Relaxed point defects in ZnGaAlO4 (Imma)

Each is one defect in a periodic cell, named by the atoms that it adds and removes. Nearby atoms may have rearranged, and its site needn't be the most stable one. Unless it was free, the lattice is the bulk crystal's, which may come from another functional.

Ag in place of one Zn atom (AgAl12Ga12O48Zn11, charge +3, atomic moments summing to 1.8 μB), loosely relaxed in r2SCAN:
84
Lattice="5.7602 0 -8.2198 5.7602 0 8.2198 2.8801 -8.7524 4.1099" pbc="T T T"
Zn 5.763 -1.444 -5.152
O 7.31 -4.38 -4.262
O 4.208 -1.457 -3.963
O 7.314 -1.457 -3.961
Zn 5.77 -4.382 -3.074
O 8.644 -8.565 -2.141
Al 7.208 -7.295 -2.117
O 8.644 -6.024 -2.141
O 8.654 -2.756 -2.126
Al 4.285 -1.51 -2.054
Al 7.24 -1.514 -2.052
O 2.89 -0.185 -2.138
O 8.632 -0.187 -2.136
O 5.774 -6.022 -1.985
O 5.757 -2.751 -1.986
O 5.761 -0.279 -1.938
Zn 8.644 -4.393 -1.042
O 7.055 -7.295 -0.196
O 10.238 -7.295 -0.206
O 1.334 -1.456 -0.152
O 10.19 -1.457 -0.153
O 4.433 -1.455 -0.148
O 7.091 -1.462 -0.147
Ga 5.722 -5.797 -0.009
Ga 5.76 -2.919 -0.001
O 4.423 -4.359 0.146
O 7.088 -4.381 0.147
O 10.195 -4.381 0.15
Ga 5.764 -0.015 0.067
Zn 2.876 -1.471 1.038
Zn 8.65 -1.456 1.035
Ag 8.649 -7.295 1.089
O 5.77 -5.652 1.972
O 11.512 -5.651 1.974
O 5.748 -3.089 1.979
O 11.533 -3.082 1.984
O 2.882 -5.649 2.112
Al 1.446 -4.37 2.054
Al 4.315 -4.374 2.053
Al 7.165 -4.328 2.056
Al 10.12 -4.324 2.058
O 2.884 -3.096 2.127
O 8.637 -3.087 2.124
O 8.641 -5.559 2.171
Zn 5.762 -7.295 3.054
Zn 11.52 -7.295 3.057
Zn 5.758 -1.468 3.072
O 4.214 -4.381 3.958
O 7.313 -4.382 3.962
O 9.971 -4.376 3.962
Ga 2.881 -5.831 4.09
Ga 2.879 -2.927 4.109
Ga 8.641 -2.918 4.109
Ga 2.92 -0.04 4.1
Ga 8.602 -0.041 4.101
O 4.209 -7.295 4.225
O 13.077 -7.295 4.226
Ga 8.644 -5.823 4.177
O 7.324 -7.295 4.251
O 9.964 -7.295 4.254
O 4.218 -1.479 4.259
O 7.304 -1.478 4.255
Zn 5.757 -4.367 5.148
O 8.645 -8.568 6.12
Al 4.324 -7.295 6.1
O 8.645 -6.022 6.121
O 8.629 -2.749 6.089
O 5.76 -8.571 6.227
O 11.535 -8.568 6.233
Al 7.203 -7.295 6.17
Al 10.087 -7.295 6.173
O 5.76 -6.019 6.227
O 5.765 -2.741 6.236
Al 4.326 -1.467 6.163
Al 7.197 -1.464 6.162
O 5.762 -0.188 6.223
Zn 8.637 -4.37 7.183
O 7.079 -7.295 8.076
O 10.209 -7.295 8.076
Ga 5.8 -5.798 8.21
Ga 5.76 -2.91 8.218
Ga 5.761 -0.006 8.2
O 7.098 -4.359 8.369
Zn 8.644 -7.295 9.264

Ag in place of one Zn atom (AgAl12Ga12O48Zn11, atomic moments summing to 0.9 μB), loosely relaxed in r2SCAN:
84
Lattice="5.7602 0 -8.2198 5.7602 0 8.2198 2.8801 -8.7524 4.1099" pbc="T T T"
Zn 5.765 -1.435 -5.137
O 7.32 -4.381 -4.266
O 4.204 -1.465 -3.96
O 7.327 -1.479 -3.965
Zn 5.765 -4.409 -3.09
O 8.643 -8.567 -2.131
Al 7.197 -7.295 -2.062
O 8.643 -6.023 -2.131
O 8.658 -2.762 -2.126
Al 4.305 -1.53 -2.057
Al 7.22 -1.536 -2.057
O 2.889 -0.197 -2.123
O 8.635 -0.201 -2.124
O 5.748 -6.023 -2.006
O 5.76 -2.817 -1.977
O 5.763 -0.379 -1.979
Zn 8.645 -4.403 -1.027
O 7.021 -7.295 -0.184
O 10.27 -7.295 -0.188
O 1.33 -1.459 -0.153
O 10.2 -1.457 -0.156
O 4.429 -1.486 -0.146
O 7.089 -1.484 -0.149
Ga 5.755 -5.839 -0.005
Ga 5.755 -2.937 -0.009
Ga 5.761 -0.036 0.013
O 7.084 -4.372 0.15
O 10.207 -4.359 0.146
O 4.428 -4.388 0.15
Zn 2.879 -1.47 1.039
Zn 8.646 -1.428 1.02
Ag 8.647 -7.295 1.299
O 5.77 -5.641 1.987
O 11.515 -5.637 1.986
O 5.746 -3.085 1.983
O 11.539 -3.076 1.984
O 2.882 -5.657 2.121
O 8.643 -5.459 2.131
Al 1.445 -4.378 2.052
Al 4.319 -4.384 2.053
Al 7.185 -4.308 2.053
Al 10.1 -4.301 2.053
O 2.885 -3.107 2.119
O 8.64 -3.02 2.132
Zn 5.758 -7.295 3.053
Zn 11.518 -7.295 3.05
Zn 5.76 -1.447 3.071
O 4.21 -4.378 3.957
O 7.309 -4.352 3.964
O 9.969 -4.353 3.961
Ga 2.882 -8.751 4.106
Ga 2.882 -5.838 4.106
Ga 8.641 -5.802 4.123
Ga 2.889 -2.924 4.101
Ga 8.635 -2.901 4.1
Ga 2.891 -0.005 4.104
O 4.208 -7.295 4.248
O 7.336 -7.295 4.223
O 9.947 -7.295 4.224
O 13.073 -7.295 4.247
O 4.212 -1.463 4.256
O 7.309 -1.449 4.26
Zn 5.759 -4.368 5.149
O 8.643 -8.572 6.082
O 8.642 -6.018 6.082
O 8.627 -2.754 6.093
O 5.778 -8.578 6.21
O 11.509 -8.565 6.214
Al 4.33 -7.295 6.155
Al 7.202 -7.295 6.153
Al 10.082 -7.295 6.156
O 5.778 -6.012 6.21
O 5.766 -2.73 6.228
Al 4.325 -1.46 6.162
Al 7.2 -1.454 6.162
O 5.763 -0.181 6.231
Zn 8.64 -4.391 7.181
O 7.108 -7.295 8.058
O 10.176 -7.295 8.061
Ga 11.515 -8.751 8.214
Ga 5.771 -5.832 8.214
Ga 5.769 -2.913 8.21
O 7.091 -4.375 8.366
Zn 8.643 -7.295 9.258

Ag in place of one Zn atom (AgAl12Ga12O48Zn11, charge +2, atomic moments summing to 2.8 μB), loosely relaxed in r2SCAN:
84
Lattice="5.7602 0 -8.2198 5.7602 0 8.2198 2.8801 -8.7524 4.1099" pbc="T T T"
Al 7.199 -4.37 -6.159
Zn 5.759 -1.445 -5.147
O 7.305 -4.378 -4.255
Ga 8.636 -2.927 -4.106
O 4.198 -1.455 -3.956
O 7.307 -1.456 -3.95
Zn 5.767 -4.383 -3.071
O 8.634 -8.564 -2.128
Al 7.2 -7.294 -2.11
O 8.634 -6.023 -2.128
O 8.644 -2.753 -2.117
O 2.879 -0.185 -2.13
O 8.621 -0.188 -2.124
O 5.762 -6.021 -1.978
O 5.747 -2.753 -1.978
Al 4.273 -1.508 -2.046
Al 7.231 -1.513 -2.043
Al 10.079 -1.465 -2.05
O 5.748 -0.286 -1.93
Zn 8.638 -4.39 -1.037
O 7.042 -7.294 -0.187
O 10.23 -7.294 -0.198
O 1.322 -1.453 -0.145
O 4.423 -1.455 -0.139
O 7.081 -1.46 -0.137
O 10.186 -1.456 -0.145
Ga 5.709 -5.798 0.001
Ga 5.75 -2.916 0.008
Ga 11.517 -2.908 0.004
Ga 5.751 -0.013 0.076
O 4.416 -4.357 0.153
O 7.077 -4.38 0.154
O 10.187 -4.379 0.16
Zn 2.862 -1.47 1.047
Zn 8.647 -1.452 1.038
Ag 8.641 -7.294 1.106
O 5.759 -5.65 1.98
O 11.501 -5.648 1.986
O 5.738 -3.088 1.987
O 11.523 -3.082 1.992
O 2.871 -5.649 2.119
Al 4.3 -4.374 2.062
Al 7.153 -4.327 2.065
Al 10.111 -4.322 2.067
O 2.874 -3.093 2.133
O 8.627 -3.082 2.132
O 8.628 -5.549 2.179
Zn 5.75 -7.293 3.064
Zn 11.517 -7.294 3.062
Zn 5.748 -1.467 3.082
O 4.202 -4.382 3.965
O 7.303 -4.381 3.971
O 9.961 -4.376 3.973
Ga 2.874 -5.834 4.096
Ga 8.631 -2.919 4.118
Ga 2.912 -0.039 4.113
Ga 8.59 -0.038 4.111
O 4.198 -7.294 4.235
O 13.068 -7.294 4.237
Ga 8.631 -5.823 4.186
O 7.313 -7.294 4.26
O 9.953 -7.294 4.257
O 4.207 -1.477 4.266
O 7.297 -1.478 4.263
Zn 5.742 -4.365 5.158
O 8.634 -8.568 6.128
Al 4.314 -7.294 6.106
O 8.634 -6.021 6.129
O 8.619 -2.747 6.096
O 5.748 -8.57 6.238
O 11.523 -8.567 6.241
Al 7.191 -7.295 6.182
Al 10.074 -7.294 6.179
O 5.749 -6.018 6.238
O 5.755 -2.741 6.243
Al 7.182 -1.461 6.172
O 5.752 -0.186 6.229
Zn 8.628 -4.369 7.191
O 7.068 -7.294 8.086
O 10.201 -7.294 8.081
Ga 5.792 -5.797 8.222
Ga 5.754 0 8.206
O 7.087 -4.359 8.376
Zn 8.638 -7.293 9.272

Mg in place of one Ga atom (Al12Ga11MgO48Zn12, charge -1), relaxed in r2SCAN:
84
Lattice="5.7602 0 -8.2198 5.7602 0 8.2198 2.8801 -8.7524 4.1099" pbc="T T T"
Zn 5.758 -1.434 -5.169
O 7.314 -4.37 -4.263
O 4.208 -1.459 -3.966
O 7.308 -1.456 -3.966
Zn 5.767 -4.383 -3.072
O 8.638 -8.538 -2.071
Al 7.214 -7.297 -2.066
Al 10.065 -7.299 -2.066
O 8.639 -5.994 -2.106
O 8.629 -2.736 -2.138
Al 4.315 -1.46 -2.061
Al 7.203 -1.457 -2.061
O 2.883 -0.181 -2.128
O 8.633 -0.178 -2.127
O 5.749 -6.01 -1.974
O 5.76 -2.736 -1.988
O 5.759 -0.184 -1.989
Zn 8.644 -4.36 -1.037
O 1.35 -1.513 -0.176
O 4.437 -1.458 -0.153
O 7.081 -1.457 -0.15
O 10.164 -1.51 -0.172
O 7.075 -7.286 -0.139
O 10.202 -7.288 -0.14
Ga 5.756 -5.836 0
Ga 5.759 -2.915 -0.001
Ga 5.759 0 -0.002
O 4.433 -4.372 0.147
O 7.083 -4.371 0.15
O 10.196 -4.384 0.153
Zn 8.64 -7.296 1.031
Zn 2.857 -1.457 1.017
Zn 8.659 -1.457 1.025
O 11.518 -5.654 1.99
O 5.759 -5.65 1.984
O 5.759 -3.098 1.986
O 11.519 -3.101 1.992
O 2.879 -5.652 2.115
O 8.639 -5.655 2.121
Al 4.313 -4.377 2.056
Al 7.199 -4.377 2.054
Al 10.084 -4.375 2.052
O 2.879 -3.098 2.116
O 8.638 -3.102 2.124
Zn 5.739 -7.295 3.083
Zn 11.541 -7.295 3.089
Zn 5.758 -1.457 3.076
O 4.202 -4.369 3.954
O 7.315 -4.382 3.958
O 9.966 -4.381 3.96
Ga 2.881 -5.857 4.111
Ga 8.64 -5.837 4.108
Ga 2.875 -2.918 4.105
Ga 8.642 -2.917 4.107
Ga 2.878 0 4.108
Ga 8.639 0 4.108
O 4.196 -1.464 4.247
O 7.322 -1.467 4.247
O 7.317 -7.295 4.258
O 9.961 -7.295 4.26
O 4.233 -7.242 4.28
O 13.048 -7.239 4.283
Zn 5.753 -4.393 5.144
O 8.639 -8.569 6.096
O 8.638 -6.016 6.096
O 8.648 -2.743 6.081
O 5.764 -8.574 6.233
O 11.513 -8.571 6.236
Al 7.194 -7.295 6.167
Al 10.081 -7.292 6.168
O 5.769 -6.017 6.244
O 5.758 -2.759 6.212
Al 4.333 -1.453 6.174
Al 7.183 -1.455 6.173
O 5.759 -0.214 6.177
Zn 8.632 -4.369 7.181
O 7.089 -7.296 8.072
O 10.189 -7.293 8.072
Ga 5.762 -5.835 8.221
Ga 5.756 -2.894 8.215
Mg 5.758 0 8.218
O 7.082 -4.383 8.37
Zn 8.64 -7.319 9.276
Al 7.199 -4.376 10.274

Mg in place of one Ga atom (Al12Ga11MgO48Zn12, charge +1, atomic moments summing to 1.9 μB), relaxed in r2SCAN:
84
Lattice="5.7602 0 -8.2198 5.7602 0 8.2198 2.8801 -8.7524 4.1099" pbc="T T T"
Zn 5.756 -1.436 -5.164
O 7.311 -4.374 -4.266
Ga 8.639 -5.847 -4.108
Ga 8.632 -2.919 -4.116
O 4.207 -1.456 -3.967
O 7.304 -1.457 -3.971
Zn 5.763 -4.382 -3.072
O 8.638 -8.533 -2.072
Al 7.203 -7.286 -2.061
Al 10.075 -7.289 -2.056
O 8.638 -5.996 -2.115
O 8.625 -2.738 -2.14
Al 4.323 -1.462 -2.054
Al 7.195 -1.457 -2.059
O 2.88 -0.183 -2.123
O 8.635 -0.179 -2.127
O 5.748 -6.013 -1.975
O 5.76 -2.739 -1.988
O 5.758 -0.181 -1.988
Zn 8.64 -4.362 -1.038
O 1.353 -1.506 -0.169
O 10.161 -1.507 -0.175
O 7.079 -7.29 -0.138
O 10.201 -7.287 -0.14
O 4.435 -1.457 -0.146
O 7.086 -1.458 -0.149
Ga 5.757 -5.833 0
Ga 5.758 -2.917 -0.003
Ga 5.759 0 -0.002
Mg 11.518 0 -0.001
O 4.432 -4.377 0.147
O 7.087 -4.374 0.149
O 10.191 -4.378 0.149
Zn 8.641 -7.293 1.038
Zn 2.866 -1.462 1.027
Zn 8.651 -1.459 1.031
O 5.757 -5.655 1.986
O 11.519 -5.652 1.985
O 5.759 -3.099 1.984
O 11.515 -3.092 1.991
O 2.882 -5.659 2.117
O 8.638 -5.652 2.123
Al 4.319 -4.374 2.053
Al 7.198 -4.376 2.054
Al 10.079 -4.379 2.053
O 2.88 -3.101 2.123
O 8.641 -3.099 2.121
Zn 5.748 -7.294 3.077
Zn 11.529 -7.291 3.08
Zn 5.758 -1.459 3.069
O 4.206 -4.374 3.958
O 7.31 -4.379 3.958
O 9.967 -4.375 3.959
Ga 8.639 -5.835 4.109
Ga 8.64 -2.92 4.108
Ga 2.879 -0.001 4.109
Ga 8.639 0.001 4.108
O 4.198 -1.465 4.246
O 7.319 -1.461 4.246
O 7.312 -7.295 4.256
O 9.962 -7.295 4.254
O 4.236 -7.247 4.282
O 13.044 -7.246 4.275
Zn 5.757 -4.391 5.146
O 8.639 -8.57 6.095
O 8.639 -6.015 6.095
O 8.651 -2.739 6.082
O 5.762 -8.572 6.234
O 11.518 -8.571 6.229
Al 7.202 -7.294 6.166
Al 10.076 -7.292 6.162
O 5.772 -6.014 6.247
O 5.758 -2.756 6.222
Al 4.321 -1.462 6.163
Al 7.195 -1.467 6.167
O 5.76 -0.22 6.179
Zn 8.636 -4.37 7.178
O 7.093 -7.296 8.078
O 10.189 -7.297 8.075
Ga 5.766 -5.832 8.222
Ga 5.76 -2.906 8.216
O 7.088 -4.379 8.37
Zn 8.641 -7.317 9.272
Al 7.199 -4.375 10.272

Mg in place of one Ga atom (Al12Ga11MgO48Zn12, atomic moments summing to 0.9 μB), relaxed in r2SCAN:
84
Lattice="5.7602 0 -8.2198 5.7602 0 8.2198 2.8801 -8.7524 4.1099" pbc="T T T"
Zn 5.756 -1.433 -5.166
O 7.312 -4.372 -4.263
O 4.211 -1.458 -3.967
O 7.306 -1.458 -3.969
Zn 5.764 -4.382 -3.07
O 8.637 -8.536 -2.078
Al 7.204 -7.296 -2.058
Al 10.072 -7.3 -2.058
O 8.638 -5.999 -2.113
O 8.627 -2.737 -2.136
Al 4.319 -1.458 -2.06
Al 7.198 -1.455 -2.059
O 2.884 -0.179 -2.126
O 8.632 -0.175 -2.127
O 5.747 -6.011 -1.974
O 5.76 -2.737 -1.989
O 5.759 -0.182 -1.988
Zn 8.64 -4.363 -1.038
O 1.354 -1.51 -0.175
O 4.435 -1.459 -0.151
O 7.082 -1.458 -0.15
O 10.158 -1.509 -0.177
O 7.076 -7.288 -0.138
O 10.201 -7.289 -0.139
Ga 5.757 -5.837 0.002
Ga 5.759 -2.915 -0.001
Ga 11.515 -2.898 -0.004
Ga 5.759 0 -0.002
O 4.431 -4.375 0.149
O 7.084 -4.372 0.148
O 10.193 -4.38 0.149
Zn 8.638 -7.296 1.034
Zn 2.863 -1.461 1.022
Zn 8.652 -1.458 1.03
O 5.759 -5.651 1.985
O 11.518 -5.651 1.985
O 5.759 -3.099 1.985
O 11.518 -3.096 1.991
O 2.879 -5.657 2.116
O 8.639 -5.654 2.122
Al 4.32 -4.377 2.057
Al 7.199 -4.376 2.054
Al 10.077 -4.376 2.051
O 2.879 -3.101 2.121
O 8.639 -3.101 2.122
Zn 5.746 -7.294 3.078
Zn 11.534 -7.291 3.084
Zn 5.759 -1.457 3.073
O 4.205 -4.373 3.959
O 7.313 -4.38 3.959
O 9.968 -4.378 3.959
Ga 2.882 -5.853 4.111
Ga 8.64 -5.837 4.108
Ga 2.877 -2.917 4.107
Ga 8.641 -2.916 4.105
Ga 2.879 0 4.108
Ga 8.639 0 4.108
O 4.196 -1.464 4.246
O 7.322 -1.465 4.245
O 7.316 -7.294 4.257
O 9.963 -7.294 4.257
O 4.239 -7.244 4.284
O 13.043 -7.242 4.282
Zn 5.758 -4.39 5.146
O 8.639 -8.571 6.095
O 8.638 -6.015 6.096
O 8.65 -2.742 6.082
O 5.765 -8.577 6.234
O 11.512 -8.573 6.233
Al 7.2 -7.297 6.166
Al 10.078 -7.294 6.166
O 5.77 -6.016 6.242
O 5.759 -2.753 6.22
Al 4.325 -1.453 6.165
Al 7.193 -1.456 6.165
O 5.761 -0.216 6.185
Zn 8.635 -4.37 7.179
O 7.092 -7.294 8.075
O 10.187 -7.295 8.074
Ga 5.76 -5.836 8.219
Mg 5.758 0 8.218
O 7.084 -4.38 8.37
Zn 8.642 -7.32 9.273
Al 7.199 -4.376 10.274

Ni in place of one Al atom (Al11Ga12NiO48Zn12, charge -1, atomic moments summing to 2 μB), relaxed in r2SCAN:
84
Lattice="5.7602 0 -8.2198 5.7602 0 8.2198 2.8801 -8.7524 4.1099" pbc="T T T"
Zn 5.758 -1.45 -5.154
O 7.306 -4.359 -4.27
Ga 8.633 -8.746 -4.106
Ga 8.633 -5.838 -4.106
O 4.203 -1.464 -3.958
O 7.311 -1.462 -3.964
Zn 5.767 -4.387 -3.072
O 8.516 -8.633 -2.16
O 8.515 -5.953 -2.16
Al 7.198 -7.293 -2.069
O 8.636 -2.738 -2.125
Al 4.32 -1.463 -2.057
Al 7.205 -1.458 -2.061
O 2.884 -0.188 -2.127
O 8.644 -0.197 -2.116
O 5.736 -6.017 -1.982
O 5.762 -2.74 -1.99
O 5.757 -0.189 -1.987
Zn 8.637 -4.383 -1.044
O 1.329 -1.462 -0.151
O 4.438 -1.464 -0.156
O 7.086 -1.46 -0.151
O 10.188 -1.473 -0.162
O 7.084 -7.293 -0.145
Ga 5.761 -8.751 -0.003
O 10.25 -7.293 -0.022
Ga 5.761 -5.835 -0.003
Ga 5.76 -2.917 -0.002
O 4.435 -4.374 0.147
O 10.191 -4.371 0.147
O 7.082 -4.369 0.153
Zn 8.648 -7.292 1.037
Zn 2.882 -1.451 1.04
Zn 8.648 -1.446 1.037
O 5.764 -5.644 1.983
O 11.524 -5.635 1.994
Al 10.084 -4.374 2.05
O 5.759 -3.093 1.986
O 11.516 -3.095 1.985
O 2.876 -5.635 2.112
O 8.637 -5.644 2.123
Al 1.44 -4.369 2.054
Al 4.316 -4.375 2.057
Al 7.201 -4.37 2.054
O 2.884 -3.095 2.122
O 8.642 -3.092 2.121
Zn 11.51 -7.292 3.044
Zn 5.753 -7.292 3.07
Zn 5.753 -1.446 3.069
O 4.209 -4.371 3.96
O 7.318 -4.369 3.955
O 9.966 -4.373 3.96
Ga 8.639 -8.751 4.108
O 4.15 -7.292 4.128
Ga 8.639 -5.834 4.109
Ga 2.88 -2.917 4.108
Ga 8.64 -2.917 4.109
O 9.963 -7.293 4.245
O 13.042 -7.293 4.237
O 7.317 -7.293 4.252
O 4.214 -1.473 4.266
O 7.315 -1.46 4.256
Zn 5.763 -4.382 5.152
O 8.665 -8.569 6.088
O 8.664 -6.018 6.089
O 8.64 -2.742 6.096
O 11.497 -8.57 6.238
Ni 4.32 -7.292 6.163
Al 7.202 -7.293 6.176
Al 10.081 -7.293 6.164
O 5.765 -2.737 6.232
Al 4.32 -1.464 6.162
Al 7.198 -1.458 6.167
O 5.757 -0.199 6.222
O 5.885 -8.633 6.265
O 5.884 -5.953 6.266
Zn 8.634 -4.388 7.18
O 7.119 -7.293 8.09
O 10.197 -7.293 8.082
Ga 5.767 -8.747 8.212
Ga 5.768 -5.839 8.212
Ga 5.76 -2.917 8.218
O 7.094 -4.36 8.377
Zn 8.65 -7.293 9.282

Ni in place of one Al atom (Al11Ga12NiO48Zn12, charge -3), loosely relaxed in r2SCAN:
84
Lattice="5.7602 0 -8.2198 5.7602 0 8.2198 2.8801 -8.7524 4.1099" pbc="T T T"
Zn 5.875 -1.446 -5.17
O 7.306 -4.353 -4.285
Ga 8.663 -5.857 -4.058
Ga 8.639 -2.929 -4.085
O 4.233 -1.461 -3.971
O 7.316 -1.542 -3.838
Zn 5.793 -4.375 -3.082
O 8.242 -8.673 -2.196
O 8.396 -5.883 -2.186
O 2.89 -0.193 -2.157
Al 7.179 -7.225 -2.099
O 8.657 -2.755 -2.079
Al 4.322 -1.463 -2.059
O 8.653 -0.22 -2.081
O 5.696 -5.993 -1.98
O 5.752 -2.752 -1.957
Al 7.222 -1.474 -2.006
O 5.75 -0.196 -1.963
Zn 8.649 -4.417 -1.038
O 1.324 -1.536 -0.279
O 10.199 -1.482 -0.184
O 7.067 -7.265 -0.139
O 4.41 -1.464 -0.147
O 7.081 -1.456 -0.116
Ga 5.782 -8.744 -0.029
Ga 11.487 -8.74 -0.015
Ga 5.754 -5.822 0.005
Ga 5.736 -2.905 0.017
O 10.287 -7.276 0.131
O 10.194 -4.363 0.141
O 4.423 -4.367 0.155
O 7.073 -4.35 0.163
Zn 8.639 -7.302 1.026
Zn 2.771 -1.457 1.047
Zn 8.695 -1.406 1.037
O 5.766 -5.628 1.988
O 11.53 -5.607 1.995
Al 10.099 -4.369 2.032
O 5.751 -3.076 1.996
O 11.509 -3.099 1.969
O 2.877 -5.616 2.109
O 8.634 -5.623 2.111
Al 1.441 -4.368 2.051
Al 4.305 -4.373 2.069
Al 7.2 -4.353 2.051
O 2.895 -3.104 2.133
O 8.65 -3.075 2.105
Zn 11.505 -7.276 2.993
Zn 5.751 -7.302 3.076
Zn 5.712 -1.405 3.062
O 9.978 -4.366 3.946
O 7.328 -4.347 3.94
O 4.119 -7.284 4.011
O 4.211 -4.365 3.96
Ga 2.894 -8.74 4.101
Ga 8.618 -8.744 4.125
Ga 8.648 -5.821 4.092
Ga 8.668 -2.903 4.083
O 7.332 -7.263 4.237
O 9.963 -7.279 4.221
O 13.018 -7.273 4.192
O 7.322 -1.455 4.217
O 4.2 -1.48 4.277
Zn 5.754 -4.414 5.143
O 8.706 -8.538 6.084
O 8.702 -5.993 6.076
O 8.651 -2.749 6.058
Al 7.181 -1.471 6.107
Ni 4.32 -8.471 6.15
O 11.452 -8.537 6.232
Al 10.079 -7.276 6.158
Al 7.217 -7.223 6.195
O 5.748 -2.75 6.179
Al 4.32 -1.473 6.157
O 5.749 -0.213 6.182
O 6.155 -8.672 6.281
O 5.999 -5.882 6.288
Zn 8.614 -4.374 7.178
O 7.141 -7.278 8.119
O 10.198 -7.279 8.094
Ga 5.741 -5.859 8.163
Ga 5.764 -2.926 8.19
O 7.099 -4.354 8.384
Zn 8.65 -7.276 9.309

Ni in place of one Al atom (Al11Ga12NiO48Zn12, charge -2, atomic moments summing to 1.2 μB), loosely relaxed in r2SCAN:
84
Lattice="5.7602 0 -8.2198 5.7602 0 8.2198 2.8801 -8.7524 4.1099" pbc="T T T"
Zn 5.759 -1.441 -5.151
O 7.308 -4.354 -4.269
Ga 8.63 -5.841 -4.114
O 4.205 -1.465 -3.955
O 7.312 -1.46 -3.957
Zn 5.767 -4.388 -3.072
O 8.511 -8.63 -2.167
O 8.512 -5.956 -2.166
Al 7.197 -7.293 -2.074
O 8.637 -2.743 -2.121
Al 4.321 -1.464 -2.055
Al 7.205 -1.46 -2.055
O 2.886 -0.197 -2.127
O 8.65 -0.213 -2.1
O 5.735 -6.017 -1.981
O 5.762 -2.74 -1.988
O 5.754 -0.196 -1.982
Zn 8.64 -4.391 -1.042
O 1.33 -1.459 -0.151
O 4.436 -1.465 -0.154
O 10.186 -1.478 -0.159
O 7.088 -7.292 -0.148
O 7.085 -1.462 -0.148
Ga 5.762 -8.751 -0.001
O 10.27 -7.292 0.044
Ga 5.762 -5.832 -0.001
Ga 5.76 -2.917 0.001
O 4.435 -4.37 0.149
O 7.087 -4.367 0.154
O 10.192 -4.371 0.154
Zn 2.882 -1.441 1.043
Zn 8.647 -1.445 1.038
Zn 8.641 -7.291 1.052
O 5.766 -5.635 1.984
O 11.53 -5.618 2.01
O 5.759 -3.092 1.99
O 11.517 -3.088 1.988
O 2.871 -5.618 2.101
O 8.634 -5.634 2.128
Al 1.44 -4.36 2.056
Al 4.315 -4.371 2.057
Al 7.2 -4.367 2.055
Al 10.085 -4.371 2.055
O 2.884 -3.088 2.122
O 8.641 -3.092 2.122
Zn 11.504 -7.292 3.036
Zn 5.758 -7.292 3.059
Zn 5.754 -1.445 3.074
O 4.21 -4.373 3.958
O 7.316 -4.367 3.956
O 9.966 -4.371 3.962
Ga 8.639 -8.751 4.111
Ga 14.39 -8.745 4.106
O 4.13 -7.293 4.067
Ga 8.638 -5.834 4.112
Ga 2.881 -2.916 4.11
Ga 8.641 -2.916 4.111
O 9.963 -7.292 4.249
O 13.033 -7.292 4.237
O 7.312 -7.293 4.259
O 4.213 -1.478 4.271
O 7.315 -1.462 4.26
Zn 5.762 -4.39 5.153
O 8.666 -8.568 6.092
O 8.667 -6.016 6.092
O 8.64 -2.739 6.1
O 11.494 -8.568 6.239
Ni 4.321 -7.292 6.166
Al 7.204 -7.291 6.184
Al 10.08 -7.292 6.165
O 5.765 -2.744 6.232
Al 4.321 -1.47 6.166
Al 7.195 -1.46 6.168
O 5.751 -0.212 6.21
O 5.889 -8.628 6.276
O 5.891 -5.955 6.277
Zn 8.633 -4.387 7.183
O 7.128 -7.292 8.094
O 10.199 -7.292 8.082
Ga 5.771 -8.743 8.224
Ga 5.771 -5.84 8.224
Ga 5.76 -2.915 8.22
O 7.093 -4.353 8.381
Zn 8.657 -7.291 9.294

Ni in place of one Al atom (Al11Ga12NiO48Zn12, atomic moments summing to 1 μB), relaxed in r2SCAN:
84
Lattice="5.7602 0 -8.2198 5.7602 0 8.2198 2.8801 -8.7524 4.1099" pbc="T T T"
Zn 5.757 -1.469 -5.149
O 7.306 -4.366 -4.265
Ga 8.625 -5.822 -4.096
O 4.203 -1.458 -3.959
O 7.315 -1.456 -3.97
Zn 5.76 -4.377 -3.07
O 8.562 -8.61 -2.138
Al 7.189 -7.294 -2.06
O 8.566 -5.979 -2.136
O 8.639 -2.729 -2.127
Al 4.32 -1.459 -2.057
Al 7.201 -1.456 -2.062
O 2.878 -0.177 -2.119
O 8.636 -0.174 -2.138
O 5.749 -6.015 -1.987
O 5.762 -2.734 -1.99
O 5.763 -0.177 -1.995
Zn 8.637 -4.365 -1.039
O 10.195 -7.293 -0.176
O 4.437 -1.458 -0.154
O 7.087 -1.458 -0.154
O 10.185 -1.467 -0.156
O 7.078 -7.293 -0.149
O 1.325 -1.457 -0.144
Ga 5.756 -5.834 -0.003
Ga 5.76 -2.917 -0.002
Ga 5.764 0 -0.002
Ga 11.505 -0.011 0.014
O 10.196 -4.377 0.14
O 4.433 -4.376 0.15
O 7.083 -4.375 0.15
Zn 8.627 -7.293 1.027
Zn 2.883 -1.468 1.036
Zn 8.641 -1.456 1.039
O 5.758 -5.656 1.991
O 11.516 -5.659 1.972
Al 10.081 -4.377 2.048
O 5.759 -3.099 1.987
O 11.519 -3.105 1.983
O 2.885 -5.658 2.134
O 8.643 -5.656 2.115
Al 4.32 -4.377 2.058
Al 7.201 -4.374 2.053
O 2.882 -3.104 2.124
O 8.642 -3.099 2.12
Zn 5.772 -7.292 3.079
Zn 11.517 -7.292 3.065
Zn 5.76 -1.456 3.067
O 4.206 -4.377 3.966
O 7.317 -4.375 3.956
O 9.968 -4.376 3.956
Ga 8.644 -5.833 4.108
Ga 2.88 -2.917 4.108
Ga 8.64 -2.917 4.108
Ga 2.895 -0.01 4.093
Ga 8.636 0 4.108
O 13.072 -7.292 4.246
O 4.205 -7.293 4.283
O 7.322 -7.293 4.255
O 9.966 -7.293 4.252
O 4.215 -1.467 4.262
O 7.313 -1.457 4.26
Zn 5.763 -4.364 5.147
O 8.651 -8.571 6.093
O 8.652 -6.015 6.093
O 8.64 -2.734 6.097
O 5.834 -8.606 6.242
O 11.508 -8.571 6.232
Ni 4.32 -7.292 6.163
Al 7.211 -7.292 6.165
Al 10.08 -7.293 6.163
O 5.839 -5.976 6.244
O 5.762 -2.728 6.234
Al 4.32 -1.455 6.163
Al 7.201 -1.455 6.168
O 5.765 -0.174 6.245
Zn 8.64 -4.377 7.177
O 7.089 -7.293 8.081
O 10.194 -7.293 8.074
Ga 5.776 -5.823 8.203
Ga 5.76 -2.917 8.218
O 7.095 -4.366 8.372
Zn 8.644 -7.292 9.262
Al 7.201 -4.378 10.273
